Relaxed structures from a DFT study of interstitial H in amorphous Ga-Zn oxide (Ga:Zn = 2:1)

They can include metastable forms and reference structures, such as a clean host or a free molecule. Learned potentials proposed many of the starting structures, and made any amorphous part.

A periodic cell (Ga48HO96Zn24, charge +1), relaxed in r2SCAN:
169
Lattice="12.9038 0 0 0 12.9038 0 0 0 12.9038" pbc="T T T"
O 0.859 10.849 0.022
Zn 2.449 4.648 0.097
O 6.658 6.273 0.062
Ga 5.514 2.711 0.189
O 10.884 2.653 0.17
Ga 9.095 3.215 0.26
O 9.354 5.043 0.258
Zn 10.094 8.649 0.314
O 5.747 0.735 0.406
Ga 4.741 9.302 0.543
O 0.798 3.496 0.612
Ga 12.041 10.941 0.611
O 4.271 11.053 0.657
O 3.715 3.117 0.772
O 8.96 10.199 0.918
O 1.974 0.629 1.083
O 11.941 6.008 1.329
O 11.581 12.599 1.267
O 6.389 8.929 1.366
O 11.601 9.36 1.439
O 1.987 5.804 1.637
O 8.914 7.271 1.647
Ga 1.912 7.615 1.6
Ga 5.236 12.269 1.611
Ga 7.042 7.17 1.674
O 3.667 8.285 1.675
Ga 10.153 5.91 1.809
Zn 0.087 0.753 2.021
O 8.911 2.498 1.984
O 5.923 3.18 1.987
Zn 0.421 4.711 2.139
Ga 7.662 10.045 2.107
O 6.865 11.719 2.335
Ga 4.12 3.457 2.537
Zn 10.649 2.88 2.618
H 9.935 12.316 2.634
Ga 2.657 0.598 2.811
Ga 7.452 2.951 2.995
O 1.003 8.42 3.011
O 12.321 2.295 3.074
O 6.021 6.879 3.15
Ga 12.164 9.034 3.122
O 4.186 12.531 3.111
O 10.274 4.744 3.198
Ga 4.579 8.002 3.313
O 3.072 2.273 3.52
O 9.464 12.145 3.468
O 1.094 12.859 3.5
O 4.108 4.773 3.726
O 11.041 7.74 3.832
O 8.109 9.34 3.785
Ga 7.704 12.606 3.756
O 7.603 4.486 3.944
O 7.161 1.409 4
O 5.099 9.668 3.982
O 0.617 4.681 4.088
O 12.034 10.587 4.161
Zn 5.848 5.273 4.393
O 3.241 7.382 4.389
Zn 2.435 5.513 4.497
Zn 3.854 11.133 4.524
Ga 0.085 2.976 4.653
Ga 9.473 8.256 4.658
O 2.002 10.476 4.672
Ga 0.57 11.64 4.722
Ga 9.274 5.052 4.784
Zn 12.251 6.324 4.798
Ga 1.844 8.601 4.847
Ga 6.669 9.84 4.917
Zn 10.368 11.159 4.96
O 8.539 6.761 5.054
O 7.138 11.598 5.224
Ga 2.973 2.496 5.415
O 0.851 7.176 5.525
Zn 6.135 1.809 5.564
O 1.281 1.875 5.566
O 10.916 5.46 5.786
O 4.259 1.376 5.967
O 9.824 9.467 6.039
O 11.965 2.724 6.176
O 6.173 3.613 6.176
O 9.168 3.66 6.165
O 2.901 4.213 6.159
O 5.252 6.181 6.174
Zn 7.064 6.896 6.27
O 9.54 12.323 6.254
O 12.85 12.365 6.336
O 6.58 8.78 6.399
O 4.336 11.393 6.452
Zn 3.748 7.253 6.576
O 2.724 8.864 6.595
Ga 10.886 4.009 6.904
Ga 0.171 1.265 7.031
Ga 7.79 12.226 6.952
O 6.568 0.671 7.108
Zn 4.8 4.509 7.131
Ga 4.771 0.126 7.231
Ga 7.665 3.902 7.165
O 12.586 9.115 7.311
Zn 0.828 7.554 7.518
Ga 3.309 10.284 7.537
Ga 10.821 9.408 7.58
O 7.631 5.691 7.687
Zn 0.311 10.905 7.685
Ga 10.425 12.646 7.807
Ga 2.298 4.782 7.889
O 2.465 6.557 7.865
Ga 6.288 9.32 8.101
O 11.446 1.182 8.188
O 7.053 10.983 8.203
O 11.21 11.109 8.442
O 1.325 1.199 8.472
O 2.007 11.118 8.475
O 8.766 0.008 8.636
O 0.762 4.146 8.559
O 3.821 4.07 8.744
O 10.875 4.353 8.717
O 4.553 9.408 8.733
O 7.742 3.141 8.809
O 4.298 0.132 8.946
O 12.59 6.834 9.116
O 7.272 8.187 9.214
O 10.199 8.626 9.187
Ga 7.173 6.265 9.332
Zn 2.393 12.759 9.415
Ga 8.16 1.513 9.455
Ga 12.411 5.054 9.547
Zn 1.375 2.611 9.718
Zn 9.28 4.057 9.775
Ga 7.006 11.627 9.948
Ga 11.291 1.583 9.977
O 5.62 5.881 10.126
Ga 11.762 8.106 10.113
Ga 8.676 8.858 10.239
O 12.89 9.556 10.361
Zn 11.727 11.18 10.391
O 6.944 0.534 10.535
O 9.592 2.213 10.463
O 8.519 5.66 10.454
Zn 4.685 0.935 10.62
O 12.497 2.763 10.625
Ga 4.047 4.113 10.583
Ga 4.403 9.788 10.568
O 8.444 10.665 10.672
O 5.61 11.071 10.921
O 11.544 0.091 10.976
O 2.392 3.325 11.158
O 2.881 0.372 11.311
O 5.125 2.732 11.264
O 2.802 10.143 11.313
O 12.487 5.205 11.46
Ga 5.212 6.595 11.753
O 11.242 7.667 11.829
O 4.877 8.413 11.821
Ga 1.186 9.449 11.754
O 3.82 5.445 11.903
O 8.627 8.083 11.873
O 10.876 10.602 12.065
Ga 8.388 6.286 12.163
Ga 12.38 3.519 12.284
Ga 9.154 11.161 12.306
Ga 7.349 0.838 12.354
O 7.484 2.674 12.501
Zn 2.401 1.912 12.562
Ga 12.528 6.678 12.62
Zn 2.58 11.853 12.629
O 8.905 0.017 12.703
Zn 10.829 0.682 12.68
O 1.115 7.841 12.773

A periodic cell (Ga48HO96Zn24, charge +1), relaxed in HSE06:
169
Lattice="12.9038 0 0 0 12.9038 0 0 0 12.9038" pbc="T T T"
O 6.654 6.283 0.049
O 0.856 10.842 0.019
Zn 2.458 4.643 0.098
Ga 5.516 2.696 0.191
O 10.873 2.657 0.155
Ga 9.092 3.212 0.273
O 9.337 5.038 0.259
Zn 10.097 8.655 0.317
O 5.756 0.725 0.409
Ga 4.737 9.298 0.543
O 0.785 3.508 0.605
O 4.282 11.049 0.648
Ga 12.042 10.95 0.609
O 3.722 3.111 0.774
O 8.941 10.191 0.914
O 1.968 0.631 1.095
O 11.923 6.008 1.317
O 11.588 12.605 1.262
O 6.384 8.931 1.367
O 11.594 9.384 1.449
O 1.983 5.815 1.624
O 8.904 7.26 1.638
Ga 1.906 7.622 1.596
Ga 5.238 12.261 1.61
Ga 7.036 7.175 1.658
O 3.658 8.295 1.677
Ga 10.14 5.901 1.797
Zn 0.081 0.754 2.042
O 8.909 2.503 1.994
O 5.925 3.159 1.989
Zn 0.422 4.726 2.129
Ga 7.657 10.041 2.112
O 6.86 11.711 2.345
Ga 4.128 3.431 2.538
H 9.928 12.322 2.64
Zn 10.634 2.885 2.652
Ga 2.658 0.59 2.811
Ga 7.449 2.944 3.003
O 0.997 8.42 3.006
O 12.306 2.293 3.096
O 6.007 6.878 3.121
Ga 12.165 9.046 3.123
O 4.178 12.514 3.098
O 10.255 4.752 3.194
Ga 4.571 7.998 3.307
O 3.089 2.255 3.527
O 9.457 12.15 3.469
O 1.099 12.864 3.512
O 4.111 4.755 3.712
O 11.04 7.761 3.837
O 8.107 9.337 3.788
Ga 7.697 12.599 3.762
O 7.162 1.402 4.003
O 7.596 4.473 3.956
O 5.101 9.651 3.995
O 0.621 4.681 4.082
O 12.036 10.596 4.163
Zn 5.843 5.284 4.373
O 3.231 7.372 4.377
Zn 2.446 5.494 4.475
Zn 3.852 11.118 4.526
Ga 0.085 2.984 4.659
Ga 9.473 8.257 4.664
O 1.995 10.471 4.667
Ga 0.573 11.639 4.722
Ga 9.267 5.057 4.784
Zn 12.247 6.342 4.797
Ga 1.846 8.599 4.845
Ga 6.67 9.831 4.921
Zn 10.366 11.162 4.959
O 8.539 6.764 5.056
O 7.148 11.584 5.225
Ga 2.975 2.489 5.418
O 0.833 7.207 5.53
Zn 6.142 1.805 5.575
O 1.281 1.89 5.571
O 10.917 5.459 5.773
O 4.262 1.378 5.97
O 9.836 9.463 6.041
O 11.975 2.736 6.185
O 6.184 3.598 6.2
O 9.172 3.674 6.166
O 2.909 4.206 6.163
O 5.262 6.178 6.156
Zn 7.071 6.9 6.286
O 9.538 12.321 6.259
O 12.867 12.367 6.335
O 6.587 8.785 6.409
O 4.33 11.398 6.455
Zn 3.751 7.248 6.565
O 2.752 8.871 6.575
Ga 10.888 4.02 6.897
Ga 0.171 1.265 7.029
Ga 7.792 12.217 6.954
O 6.566 0.65 7.101
Zn 4.804 4.507 7.122
Ga 4.77 0.126 7.227
Ga 7.674 3.904 7.169
O 12.584 9.125 7.333
Zn 0.823 7.557 7.518
Ga 3.318 10.279 7.537
Ga 10.823 9.419 7.586
O 7.63 5.689 7.694
Zn 0.318 10.911 7.685
O 2.466 6.56 7.848
Ga 10.42 12.649 7.809
Ga 2.31 4.79 7.892
Ga 6.298 9.323 8.109
O 11.445 1.177 8.186
O 7.063 10.98 8.21
O 11.207 11.118 8.441
O 1.309 1.206 8.477
O 2.018 11.114 8.471
O 8.764 0.008 8.632
O 0.776 4.171 8.575
O 10.883 4.371 8.707
O 4.563 9.408 8.734
O 7.763 3.13 8.801
O 3.826 4.089 8.751
O 4.289 0.166 8.934
O 12.588 6.844 9.121
O 7.292 8.192 9.209
O 10.204 8.641 9.192
Ga 7.188 6.273 9.336
Zn 2.396 12.769 9.396
Ga 8.168 1.508 9.458
Ga 12.41 5.069 9.545
Zn 1.357 2.627 9.718
Zn 9.291 4.053 9.763
Ga 11.296 1.579 9.974
Ga 7.01 11.624 9.952
O 5.631 5.914 10.113
Ga 11.764 8.117 10.113
Ga 8.682 8.862 10.243
O 12.886 9.562 10.371
Zn 11.719 11.184 10.395
O 6.96 0.526 10.538
O 9.599 2.207 10.451
O 8.519 5.65 10.456
Zn 4.68 0.919 10.626
O 12.487 2.766 10.626
Ga 4.037 4.091 10.588
Ga 4.4 9.78 10.568
O 8.435 10.659 10.688
O 5.601 11.071 10.897
O 11.55 0.096 10.977
O 2.394 3.308 11.162
O 2.879 0.36 11.313
O 5.125 2.721 11.271
O 2.803 10.118 11.318
O 12.476 5.209 11.456
Ga 5.209 6.594 11.738
O 11.252 7.679 11.827
O 4.875 8.411 11.825
Ga 1.183 9.444 11.756
O 3.83 5.433 11.891
O 8.642 8.07 11.865
O 10.87 10.614 12.072
Ga 8.382 6.281 12.159
Ga 12.37 3.524 12.281
Ga 9.15 11.161 12.315
Ga 7.351 0.836 12.353
O 7.486 2.665 12.513
Zn 2.405 1.897 12.565
Ga 12.523 6.677 12.616
Zn 2.579 11.839 12.624
O 8.899 0.012 12.708
Zn 10.823 0.682 12.678
O 1.106 7.84 12.773

A periodic cell (Ga48O96Zn24), relaxed in r2SCAN:
168
Lattice="12.9038 0 0 0 12.9038 0 0 0 12.9038" pbc="T T T"
O 0.898 10.836 0.038
O 10.904 2.675 0.144
Zn 2.478 4.685 0.123
O 6.673 6.39 0.134
Ga 5.543 2.711 0.181
O 5.723 0.744 0.336
Ga 9.113 3.219 0.266
O 9.355 5.046 0.279
Zn 10.111 8.649 0.3
O 0.829 3.522 0.589
Ga 4.859 9.369 0.619
Ga 12.066 10.976 0.595
O 4.242 11.084 0.645
O 3.756 3.156 0.769
O 8.886 10.119 0.775
O 2.015 0.674 1.084
O 11.703 12.672 1.152
O 11.962 6.013 1.314
O 11.592 9.409 1.437
O 6.47 9.122 1.49
O 8.983 7.304 1.62
Ga 1.947 7.654 1.596
Ga 5.206 12.299 1.597
O 2.007 5.836 1.669
Ga 7.112 7.394 1.721
O 3.706 8.315 1.675
Ga 10.176 5.919 1.812
Zn 0.118 0.818 1.987
O 8.947 2.499 1.987
O 5.956 3.088 2.013
Zn 0.433 4.727 2.132
Ga 7.976 10.341 2.281
O 6.789 11.814 2.349
Ga 4.168 3.437 2.542
Zn 10.681 2.884 2.604
Ga 2.646 0.614 2.826
O 12.384 2.378 3.042
Ga 7.495 2.922 3.019
O 1.006 8.454 2.992
O 6.046 6.919 3.136
Ga 12.159 9.061 3.117
O 4.162 12.548 3.119
O 10.31 4.752 3.199
Ga 4.59 8.016 3.319
O 9.145 11.613 3.3
O 3.076 2.297 3.523
O 1.066 12.9 3.499
O 4.171 4.774 3.706
O 11.038 7.752 3.823
O 8.034 9.17 3.8
Ga 7.696 12.58 3.816
O 7.641 4.474 3.939
O 7.283 1.417 4.092
O 0.659 4.724 4.088
O 5.036 9.657 4.065
O 12.015 10.592 4.18
Zn 5.91 5.316 4.348
Zn 2.489 5.51 4.418
O 3.223 7.381 4.37
Ga 0.125 3.02 4.649
Zn 3.847 11.162 4.551
Ga 9.464 8.234 4.677
O 1.982 10.514 4.671
Ga 0.537 11.664 4.708
Ga 9.305 5.038 4.787
Zn 12.265 6.357 4.785
Ga 1.843 8.638 4.834
Zn 10.237 11.119 4.805
Ga 6.649 9.802 4.917
O 8.567 6.723 5.112
O 7.032 11.574 5.281
Ga 3.007 2.517 5.417
O 0.812 7.266 5.528
Zn 6.183 1.819 5.601
O 1.312 1.909 5.567
O 10.956 5.459 5.778
O 4.295 1.405 5.974
O 9.81 9.461 6.041
O 2.931 4.237 6.146
O 5.265 6.194 6.133
O 11.991 2.752 6.154
O 6.207 3.628 6.183
O 9.193 3.675 6.188
O 9.524 12.346 6.156
Zn 7.076 6.898 6.299
O 12.855 12.406 6.331
O 6.571 8.766 6.426
Zn 3.761 7.274 6.529
O 4.303 11.436 6.479
O 2.762 8.896 6.571
Ga 10.916 4.024 6.91
Ga 7.789 12.214 6.942
Ga 0.198 1.295 7.021
O 6.582 0.677 7.148
Zn 4.821 4.536 7.103
Ga 4.78 0.149 7.249
Ga 7.686 3.918 7.183
O 12.597 9.143 7.338
Zn 0.833 7.579 7.51
Ga 10.828 9.437 7.558
Ga 3.311 10.298 7.559
O 7.603 5.696 7.732
Zn 0.313 10.939 7.665
Ga 10.454 12.671 7.692
O 2.479 6.59 7.832
Ga 2.325 4.816 7.875
O 11.455 1.212 8.136
Ga 6.285 9.322 8.118
O 7.056 10.983 8.212
O 11.206 11.144 8.397
O 1.335 1.229 8.476
O 0.788 4.172 8.54
O 1.999 11.149 8.468
O 8.811 0.014 8.567
O 3.855 4.134 8.74
O 10.887 4.374 8.721
O 7.762 3.139 8.814
O 4.557 9.434 8.763
O 4.294 0.18 8.961
O 12.611 6.845 9.111
O 7.267 8.182 9.23
O 10.218 8.641 9.168
Ga 8.197 1.497 9.414
Ga 7.162 6.262 9.383
Zn 2.394 12.774 9.425
Ga 12.433 5.065 9.543
Zn 1.421 2.648 9.715
Zn 9.293 4.053 9.79
Ga 11.329 1.599 9.929
Ga 7.015 11.63 9.951
Ga 11.783 8.131 10.096
O 5.616 5.896 10.206
Ga 8.693 8.865 10.218
O 0.005 9.579 10.345
Zn 11.739 11.203 10.348
O 9.626 2.201 10.43
O 6.977 0.543 10.503
O 8.488 5.617 10.502
Zn 4.679 1.002 10.621
O 12.518 2.799 10.594
Ga 4.095 4.201 10.587
Ga 4.421 9.816 10.607
O 8.478 10.675 10.63
O 11.602 0.116 10.924
O 5.632 11.098 10.946
O 2.437 3.373 11.144
O 2.788 10.197 11.241
O 2.875 0.414 11.311
O 5.154 2.789 11.255
O 12.507 5.227 11.454
Ga 1.207 9.467 11.74
Ga 5.226 6.653 11.834
O 11.286 7.701 11.82
O 8.669 8.059 11.827
O 3.821 5.507 11.937
O 4.903 8.473 11.878
O 10.916 10.643 12.036
Ga 8.375 6.294 12.204
Ga 7.356 0.833 12.331
Ga 12.4 3.537 12.266
Ga 9.184 11.174 12.271
O 7.506 2.671 12.506
O 8.928 0.033 12.646
Zn 10.846 0.698 12.624
Zn 2.423 1.959 12.559
Ga 12.558 6.699 12.614
Zn 2.582 11.877 12.62
O 1.151 7.852 12.761

A periodic cell (Ga48HO96Zn24, charge -1), relaxed in r2SCAN:
169
Lattice="12.9038 0 0 0 12.9038 0 0 0 12.9038" pbc="T T T"
Ga 5.631 2.614 0.149
O 6.64 6.234 0.053
O 10.978 2.678 0.21
Ga 9.096 3.036 0.213
Zn 2.508 4.644 0.219
O 9.335 4.934 0.203
Ga 12.225 10.852 0.317
O 9.171 0.432 0.364
O 5.638 0.733 0.488
Ga 4.794 9.275 0.471
O 0.819 3.676 0.616
O 4.309 11.011 0.591
O 3.764 3.087 0.739
O 1.828 0.734 1.093
O 9.17 10.39 1.198
O 11.62 12.457 1.156
O 11.886 6.058 1.273
O 6.434 8.92 1.307
O 11.715 9.356 1.282
O 8.811 7.165 1.548
Ga 1.899 7.692 1.588
O 3.678 8.316 1.631
Ga 9.776 12.079 1.554
Ga 5.189 12.244 1.62
Ga 10.091 5.87 1.733
Ga 6.979 7.127 1.674
O 2.041 5.875 1.835
O 5.986 3.223 1.939
Zn 0.021 0.755 2.027
O 8.956 2.65 2.042
Zn 0.328 4.822 2.1
Ga 7.654 10.053 2.071
O 6.786 11.686 2.425
Ga 4.199 3.36 2.503
Zn 10.686 2.986 2.624
Ga 2.565 0.581 2.786
Ga 7.465 2.997 3.003
O 0.998 8.543 2.965
Ga 12.122 9.103 3.018
O 12.329 2.318 3.054
O 5.947 6.906 3.145
O 4.052 12.45 3.066
O 10.331 4.852 3.231
Ga 4.535 8.063 3.306
O 9.404 12.303 3.338
O 3.115 2.224 3.498
O 1.007 12.845 3.506
O 4.148 4.705 3.675
O 10.983 7.819 3.743
O 8.049 9.36 3.777
Ga 7.662 12.63 3.812
O 7.116 1.449 3.979
O 7.594 4.536 3.956
O 0.604 4.745 4.032
Zn 2.444 5.579 3.97
O 5.042 9.703 4.005
O 11.943 10.64 4.083
O 3.16 7.409 4.322
Zn 5.832 5.299 4.407
Zn 3.751 11.154 4.544
Ga 0.143 3.026 4.601
Ga 9.432 8.304 4.619
Zn 12.153 6.367 4.704
Ga 9.256 5.108 4.791
Ga 1.759 8.672 4.846
O 1.875 10.565 4.786
Zn 10.244 11.209 4.796
Ga 0.41 11.706 4.803
Ga 6.632 9.907 4.918
O 8.512 6.807 5.05
O 7.137 11.638 5.288
Ga 3.04 2.453 5.399
O 0.669 7.326 5.444
O 1.315 1.89 5.502
Zn 6.171 1.847 5.586
O 10.878 5.548 5.82
O 4.312 1.293 5.914
O 9.8 9.524 5.977
O 12.036 2.868 6.127
O 9.569 12.387 6.139
O 6.191 3.638 6.209
O 9.165 3.692 6.152
O 2.991 4.117 6.18
O 5.243 6.193 6.151
Zn 7.049 6.925 6.293
O 12.514 12.597 6.257
O 6.615 8.816 6.376
O 4.354 11.368 6.441
Zn 3.666 7.188 6.48
O 2.739 8.848 6.52
Ga 10.878 4.054 6.888
Ga 0.205 1.378 6.989
Ga 7.926 12.309 7.035
O 6.647 0.723 7.116
Zn 4.794 4.517 7.144
Ga 4.885 0.079 7.204
Ga 7.683 3.911 7.203
Zn 0.676 7.414 7.42
O 12.543 9.064 7.381
Ga 10.787 9.456 7.516
Ga 3.294 10.255 7.485
Ga 10.777 12.675 7.476
O 7.628 5.71 7.704
O 2.357 6.489 7.724
Ga 2.276 4.708 7.826
O 11.503 1.324 8.11
Ga 6.335 9.401 8.064
O 7.029 11.087 8.189
O 1.414 1.222 8.383
O 11.192 11.118 8.42
O 9.01 0.118 8.537
O 0.752 4.068 8.531
O 2.047 11.145 8.451
O 4.566 9.317 8.614
Zn 0.326 10.431 8.55
O 10.836 4.257 8.724
O 7.767 3.125 8.83
O 3.798 4.101 8.768
O 4.367 0.181 8.903
O 12.491 6.693 8.98
O 10.194 8.575 9.091
O 7.267 8.225 9.191
Ga 7.175 6.32 9.347
Zn 2.488 12.807 9.334
Ga 8.217 1.478 9.473
Ga 12.389 4.955 9.528
Zn 1.379 2.557 9.705
Zn 9.223 4.104 9.83
Ga 11.245 1.681 9.874
Ga 11.756 8.03 9.979
Ga 7.127 11.552 10.037
O 5.613 5.886 10.094
Ga 8.707 8.881 10.201
O 0.209 9.267 10.181
Zn 10.525 11.419 10.321
Ga 4.483 9.608 10.45
O 8.696 10.692 10.379
O 7.037 0.469 10.532
O 9.591 2.278 10.528
O 8.517 5.739 10.487
Zn 4.872 0.921 10.572
O 12.506 2.768 10.62
Ga 3.99 4.043 10.602
O 11.452 0.137 10.816
O 5.677 10.873 10.815
O 5.157 2.737 11.238
O 2.375 3.22 11.163
O 2.885 10.014 11.162
O 3.023 0.33 11.272
O 12.473 5.221 11.421
Ga 1.278 9.323 11.642
Ga 5.217 6.502 11.748
O 11.199 7.659 11.692
O 4.884 8.317 11.797
O 3.769 5.412 11.898
O 8.599 8.16 11.873
O 11.025 10.521 11.916
Ga 8.431 6.347 12.237
Ga 12.418 3.558 12.276
Zn 2.774 11.695 12.38
Ga 7.415 0.399 12.538
Zn 10.924 0.763 12.493
Zn 2.516 1.823 12.546
O 7.5 2.379 12.526
Ga 12.455 6.721 12.558
H 7.247 11.741 12.577
O 1.132 7.766 12.747
O 1.076 10.753 12.824
Zn 10.093 9.072 12.868

A periodic cell (Ga48HO96Zn24, charge -1), relaxed in HSE06:
169
Lattice="12.9038 0 0 0 12.9038 0 0 0 12.9038" pbc="T T T"
O 6.639 6.243 0.045
Ga 5.632 2.603 0.157
O 10.957 2.684 0.196
Ga 9.087 3.045 0.232
Zn 2.505 4.626 0.211
O 9.316 4.939 0.208
Ga 12.231 10.864 0.316
O 9.16 0.427 0.38
O 5.647 0.727 0.495
Ga 4.797 9.272 0.468
O 0.793 3.7 0.608
O 4.324 11.007 0.579
O 3.765 3.081 0.747
O 1.809 0.76 1.117
O 9.161 10.393 1.2
O 11.615 12.462 1.155
O 11.865 6.066 1.259
O 6.434 8.926 1.306
O 11.716 9.387 1.297
O 8.8 7.164 1.56
Ga 1.894 7.708 1.581
O 3.669 8.335 1.63
Ga 9.776 12.073 1.556
Ga 5.192 12.236 1.618
Ga 10.076 5.873 1.726
Ga 6.974 7.134 1.661
O 2.032 5.893 1.821
O 5.98 3.204 1.948
Zn 0.011 0.755 2.052
O 8.944 2.657 2.053
Zn 0.317 4.847 2.088
Ga 7.653 10.053 2.077
O 6.783 11.682 2.429
Ga 4.197 3.34 2.509
Zn 10.662 2.99 2.664
Ga 2.562 0.576 2.789
Ga 7.455 2.991 3.015
O 0.995 8.547 2.962
Ga 12.126 9.117 3.023
O 4.04 12.434 3.048
O 12.3 2.31 3.086
O 5.929 6.907 3.116
O 10.306 4.86 3.224
Ga 4.532 8.073 3.296
O 9.398 12.295 3.335
O 3.134 2.203 3.512
O 1.012 12.845 3.519
O 4.134 4.694 3.662
O 10.986 7.837 3.746
O 8.049 9.358 3.779
Ga 7.662 12.624 3.814
Zn 2.441 5.594 3.912
O 7.121 1.441 3.985
O 7.58 4.527 3.97
O 0.601 4.745 4.018
O 5.05 9.696 4.013
O 11.949 10.647 4.091
O 3.158 7.415 4.309
Zn 5.814 5.313 4.382
Zn 3.754 11.148 4.545
Ga 0.141 3.036 4.608
Ga 9.433 8.303 4.619
Zn 12.151 6.387 4.708
Ga 9.246 5.115 4.789
Ga 1.765 8.675 4.846
O 1.875 10.563 4.788
Zn 10.245 11.212 4.797
Ga 0.414 11.706 4.81
Ga 6.638 9.902 4.923
O 8.51 6.811 5.049
O 7.149 11.627 5.286
Ga 3.04 2.439 5.41
O 0.666 7.345 5.443
O 1.31 1.902 5.505
Zn 6.173 1.834 5.597
O 10.875 5.548 5.804
O 4.312 1.279 5.913
O 9.814 9.517 5.975
O 12.049 2.886 6.142
O 5.251 6.186 6.135
O 9.572 12.383 6.146
O 6.198 3.614 6.233
O 9.168 3.707 6.151
O 3.004 4.085 6.213
Zn 7.051 6.929 6.303
O 12.523 12.6 6.261
O 6.621 8.821 6.386
O 4.355 11.366 6.445
Zn 3.667 7.177 6.466
O 2.759 8.85 6.507
Ga 10.878 4.068 6.881
Ga 0.205 1.378 6.99
Ga 7.931 12.3 7.04
O 6.647 0.7 7.113
Zn 4.798 4.507 7.139
Ga 4.888 0.073 7.202
Ga 7.688 3.911 7.202
Zn 0.683 7.418 7.417
O 12.544 9.068 7.39
Ga 10.793 9.461 7.515
Ga 3.305 10.247 7.485
Ga 10.775 12.677 7.479
O 7.623 5.705 7.707
O 2.362 6.484 7.71
Ga 2.292 4.708 7.843
O 11.503 1.321 8.11
Ga 6.347 9.405 8.072
O 7.046 11.082 8.201
O 1.401 1.232 8.391
O 2.062 11.137 8.45
O 11.194 11.121 8.413
O 9.013 0.118 8.531
O 0.768 4.093 8.559
O 4.578 9.314 8.614
Zn 0.334 10.433 8.55
O 10.843 4.284 8.712
O 7.783 3.114 8.818
O 3.809 4.119 8.788
O 4.364 0.205 8.892
O 12.496 6.708 8.981
O 10.2 8.584 9.088
O 7.285 8.225 9.186
Ga 7.186 6.324 9.347
Zn 2.492 12.815 9.312
Ga 8.224 1.472 9.469
Ga 12.387 4.977 9.522
Zn 1.358 2.57 9.716
Zn 9.231 4.097 9.814
Ga 11.247 1.67 9.873
Ga 11.762 8.044 9.971
O 5.625 5.913 10.09
Ga 7.137 11.547 10.051
Ga 8.715 8.879 10.201
O 0.211 9.274 10.18
Zn 10.532 11.412 10.32
Ga 4.487 9.589 10.448
O 8.7 10.684 10.386
O 7.045 0.465 10.528
O 9.596 2.272 10.51
O 8.516 5.727 10.485
Zn 4.875 0.916 10.569
O 12.495 2.755 10.631
Ga 3.984 4.026 10.614
O 11.438 0.137 10.822
O 5.682 10.852 10.798
O 2.378 3.204 11.176
O 2.889 9.982 11.16
O 3.029 0.317 11.271
O 5.155 2.731 11.251
O 12.453 5.222 11.413
Ga 1.273 9.319 11.639
Ga 5.214 6.498 11.742
O 11.216 7.674 11.682
O 4.883 8.309 11.803
O 3.777 5.401 11.895
O 8.617 8.145 11.866
O 11.034 10.525 11.92
Ga 8.421 6.34 12.225
Ga 12.397 3.563 12.271
Zn 2.793 11.663 12.351
Ga 7.417 0.404 12.541
Zn 10.904 0.767 12.496
Zn 2.525 1.798 12.549
O 7.501 2.379 12.537
Ga 12.448 6.719 12.549
H 7.245 11.74 12.555
O 1.12 7.77 12.746
O 1.075 10.754 12.806
Zn 10.098 9.084 12.868
